Relaxed structures from a DFT study of the coincidence interface of Al3Sc(111) with N-terminated WC-type TaN(0001)

They can include metastable forms and reference structures, such as a clean host or a free molecule. Learned potentials proposed many of the starting structures, and made any amorphous part.

A slab (Al54N48Sc18Ta36), relaxed in r2SCAN with the first 36 atoms held:
156
Lattice="8.6688 5.0049 0 -8.6688 5.0049 0 0 0 33.7137" pbc="T T F"
Ta -2.89 1.668 15.032
Ta 0 1.662 15.038
Ta 2.89 1.668 15.032
Ta -7.229 4.173 15.038
Ta -4.33 4.173 15.038
Ta -1.45 4.173 15.038
Ta 1.45 4.173 15.038
Ta 4.329 4.173 15.038
Ta 7.229 4.173 15.038
Ta -2.89 6.667 15.038
Ta 0 6.673 15.032
Ta 2.89 6.667 15.038
N -5.779 3.336 16.403
N 0 3.336 16.403
N 5.779 3.336 16.403
N -1.489 0.859 16.473
N 1.489 0.859 16.473
N -2.89 3.285 16.473
N 2.89 3.285 16.473
N -4.378 5.864 16.473
N -1.401 5.864 16.473
N 1.401 5.864 16.473
N 4.378 5.864 16.473
N 0 8.29 16.473
Al -4.362 2.518 17.61
Al -1.417 2.518 17.61
Al 1.417 2.518 17.61
Al 4.362 2.518 17.61
Al -5.779 4.972 17.61
Al 0 4.972 17.61
Al 5.779 4.972 17.61
Al -1.473 7.523 17.61
Al 1.473 7.523 17.61
Sc 0 0 17.851
Sc -2.89 5.004 17.851
Sc 2.89 5.004 17.851
Sc 0 0 6.501
Sc -2.89 5.004 6.501
Sc 2.89 5.004 6.501
Al -4.394 2.537 6.637
Al -1.385 2.537 6.637
Al 1.385 2.537 6.637
Al 4.394 2.537 6.637
Al -5.779 4.935 6.637
Al 0 4.935 6.637
Al 5.779 4.935 6.637
Al -1.505 7.542 6.637
Al 1.505 7.542 6.637
N -1.481 0.855 7.813
N 1.481 0.855 7.813
N -2.89 3.294 7.813
N 2.89 3.294 7.813
N -4.371 5.859 7.813
N -1.409 5.859 7.813
N 1.409 5.859 7.813
N 4.37 5.859 7.813
N 0 8.299 7.813
N -5.779 3.336 7.857
N 0 3.336 7.857
N 5.779 3.336 7.857
Ta -2.89 1.668 9.234
Ta 0 1.662 9.242
Ta 2.89 1.668 9.234
Ta -7.229 4.173 9.242
Ta -4.329 4.173 9.242
Ta -1.45 4.173 9.242
Ta 1.45 4.173 9.242
Ta 4.329 4.173 9.242
Ta 7.229 4.173 9.242
Ta -2.89 6.667 9.242
Ta 0 6.673 9.234
Ta 2.89 6.667 9.242
N -1.443 0.833 10.693
N 1.443 0.833 10.693
N -5.779 3.336 10.694
N -2.89 3.338 10.693
N 0 3.336 10.694
N 2.89 3.338 10.693
N 5.779 3.336 10.694
N -4.333 5.838 10.693
N -1.446 5.838 10.693
N 1.446 5.838 10.693
N 4.333 5.838 10.693
N 0 8.343 10.693
Ta -2.89 1.668 12.137
Ta 0 1.667 12.138
Ta 2.89 1.668 12.137
Ta -7.224 4.171 12.138
Ta -4.334 4.171 12.138
Ta -1.445 4.171 12.138
Ta 1.445 4.171 12.138
Ta 4.334 4.171 12.138
Ta 7.224 4.171 12.138
Ta -2.89 6.672 12.138
Ta 0 6.673 12.137
Ta 2.89 6.672 12.138
N -1.443 0.833 13.587
N 1.443 0.833 13.587
N -5.779 3.336 13.582
N -2.89 3.338 13.587
N 0 3.336 13.582
N 2.89 3.338 13.587
N 5.779 3.336 13.582
N -4.333 5.838 13.587
N -1.447 5.838 13.587
N 1.447 5.838 13.587
N 4.332 5.838 13.587
N 0 8.343 13.587
Sc -5.779 3.336 20.007
Sc 0 3.336 20.007
Sc 5.779 3.336 20.007
Al -1.471 0.849 20.133
Al 1.471 0.849 20.133
Al -2.89 3.306 20.133
Al 2.89 3.306 20.133
Al -4.36 5.854 20.133
Al -1.419 5.854 20.133
Al 1.419 5.854 20.133
Al 4.36 5.854 20.133
Al 0 8.311 20.133
Sc -2.89 1.668 22.476
Al 0 1.68 22.461
Sc 2.89 1.668 22.476
Al -7.213 4.164 22.461
Al -4.345 4.164 22.461
Al -1.434 4.164 22.461
Al 1.434 4.164 22.461
Al 4.345 4.164 22.461
Al 7.213 4.164 22.461
Al -2.89 6.685 22.461
Sc 0 6.673 22.476
Al 2.89 6.685 22.461
Sc 0 0 24.804
Sc -2.89 5.004 24.804
Sc 2.89 5.004 24.804
Al -4.316 2.491 24.869
Al -1.464 2.491 24.869
Al 1.464 2.491 24.869
Al 4.315 2.491 24.869
Al -5.779 5.026 24.869
Al 0 5.026 24.869
Al 5.779 5.026 24.869
Al -1.426 7.496 24.869
Al 1.426 7.496 24.869
Sc -5.779 3.336 27.16
Sc 0 3.336 27.16
Sc 5.779 3.336 27.16
Al -1.468 0.847 27.324
Al 1.468 0.847 27.324
Al -2.89 3.31 27.324
Al 2.89 3.31 27.324
Al -4.358 5.852 27.324
Al -1.422 5.852 27.324
Al 1.422 5.852 27.324
Al 4.357 5.852 27.324
Al 0 8.314 27.324
